Relaxed point defects in WN20In18 (P21/m)

Each is one defect in a periodic cell, named by the atoms that it adds and removes. Nearby atoms may have rearranged, and its site needn't be the most stable one. Unless it was free, the lattice is the bulk crystal's, which may come from another functional.

One interstitial Cu atom (CuIn72N80W4), relaxed in r2SCAN with the lattice free:
157
Lattice="-0.068 7.1053 5.7247 -0.068 -7.1053 5.7247 30.3028 0 5.7116" pbc="T T T"
In 3.894 0.008 0.909
N 1.855 0.274 1.647
N 7.959 -0.007 1.676
In 1.794 -3.554 3.804
In 4.89 -1.77 3.806
In 1.822 0.009 3.788
In 7.949 0.003 3.847
In 4.877 1.776 3.795
In 1.822 3.544 3.788
In 11.007 -1.777 3.886
In 11.009 1.776 3.886
In 14.053 0 3.953
N 16.215 0 3.957
N 0.73 -1.762 4.202
N 3.838 -3.526 4.47
N 6.912 -1.774 4.526
N 3.842 -0.008 4.489
N 6.904 1.776 4.523
N 3.842 3.561 4.489
N 13.044 -1.776 4.616
N 9.979 0.001 4.569
N 13.045 1.776 4.617
In 20.27 0.003 4.687
N 1.157 -5.329 4.831
N 1.006 1.776 4.792
In 3.826 -3.561 6.633
W 0.942 -5.329 6.681
In 6.904 -5.329 6.692
In 9.96 -3.55 6.739
In 6.881 -1.776 6.696
In 3.825 0.007 6.653
In 9.96 -0.002 6.74
W 0.906 1.776 6.698
In 6.901 1.776 6.695
In 3.825 3.545 6.653
In 9.96 3.555 6.74
In 6.881 5.329 6.696
In 13.032 -5.329 6.782
In 13.035 -1.776 6.782
N 17.182 -1.776 6.811
In 13.032 1.776 6.782
N 17.183 1.776 6.811
In 13.035 5.329 6.782
N 20.248 -3.551 6.86
N 23.327 -1.775 6.906
N 20.25 0 6.858
N 23.32 1.776 6.9
N 20.25 3.553 6.858
N 26.396 0.014 6.955
N 29.506 1.776 7.206
N 4.847 -5.329 7.35
N 10.96 -5.329 7.442
N 1.787 -3.826 7.372
N 7.891 -3.546 7.401
N 4.787 -1.779 7.357
N 10.966 -1.776 7.443
N 7.889 -0.006 7.401
N 1.767 0.285 7.368
N 4.843 1.776 7.359
N 10.96 1.776 7.443
N 1.767 3.268 7.368
N 7.889 3.559 7.401
N 4.787 5.332 7.357
N 10.966 5.329 7.443
N 14.012 -3.553 7.471
In 16.174 -3.553 7.474
In 19.219 -1.775 7.541
N 14.011 0.001 7.471
In 16.174 0.001 7.474
In 19.22 1.776 7.541
N 14.011 3.552 7.471
In 16.174 3.552 7.474
In 22.279 -3.549 7.581
In 25.356 -1.778 7.628
In 22.281 -0.001 7.579
In 28.443 -0.008 7.594
In 25.343 1.776 7.62
In 22.281 3.554 7.579
In 4.821 -1.783 9.53
In 1.726 0.001 9.528
In 4.794 1.776 9.528
In 7.881 -3.555 9.572
In 10.939 -1.776 9.611
In 7.876 0.003 9.572
In 10.938 1.776 9.611
In 7.876 3.55 9.572
N 19.196 -5.329 9.709
In 13.985 -3.552 9.678
N 16.147 -3.553 9.681
N 28.331 -3.11 9.733
N 19.198 -1.778 9.709
In 13.984 0 9.678
N 16.147 -0.001 9.681
N 22.263 0.007 9.75
N 19.191 1.776 9.708
N 22.263 3.546 9.75
In 13.984 3.553 9.678
N 16.147 3.554 9.681
N 19.198 5.331 9.709
N 25.392 -5.329 9.804
N 22.277 -3.558 9.753
N 25.319 -1.76 9.798
N 28.462 -0.054 9.823
N 25.353 1.776 9.789
N 28.462 3.607 9.823
N 25.319 5.313 9.798
N 0.662 -1.791 9.926
N 3.77 -0.027 10.194
N 6.828 1.776 10.246
N 9.911 -3.553 10.294
N 6.844 -1.778 10.25
N 12.976 -1.776 10.341
N 9.908 0.001 10.293
N 12.976 1.776 10.341
Cu 29.227 1.776 10.265
N 9.908 3.552 10.293
In 17.125 -5.329 10.37
In 20.202 -3.555 10.412
In 17.126 -1.777 10.37
In 20.194 0.002 10.412
In 17.121 1.776 10.37
In 20.194 3.551 10.412
In 17.126 5.33 10.37
In 23.285 -5.329 10.457
In 26.329 -3.527 10.517
In 23.255 -1.77 10.459
W 29.247 -1.68 10.459
In 26.329 0.009 10.509
In 23.267 1.776 10.459
In 26.329 3.544 10.509
W 29.247 5.233 10.459
In 23.255 5.323 10.459
N 29.024 -1.765 12.298
N 29.024 5.318 12.298
N 17.114 -1.777 12.535
In 9.892 -0.003 12.464
N 17.114 1.776 12.536
N 23.259 -1.777 12.63
N 20.18 -0.001 12.584
N 23.243 1.776 12.629
N 26.328 -3.567 12.68
N 26.309 0.022 12.672
N 26.309 3.531 12.672
N 29.408 1.776 12.976
N 13.944 0.001 13.195
In 16.106 0 13.199
In 28.375 -3.545 13.318
In 19.151 -1.777 13.266
In 22.211 -0.004 13.306
In 19.152 1.776 13.266
In 25.288 -1.774 13.353
In 28.343 -0.021 13.352
In 25.264 1.776 13.353
In 28.343 3.574 13.352
N 28.263 -0.443 15.458
N 22.208 0.005 15.477
In 26.261 -0.025 16.242
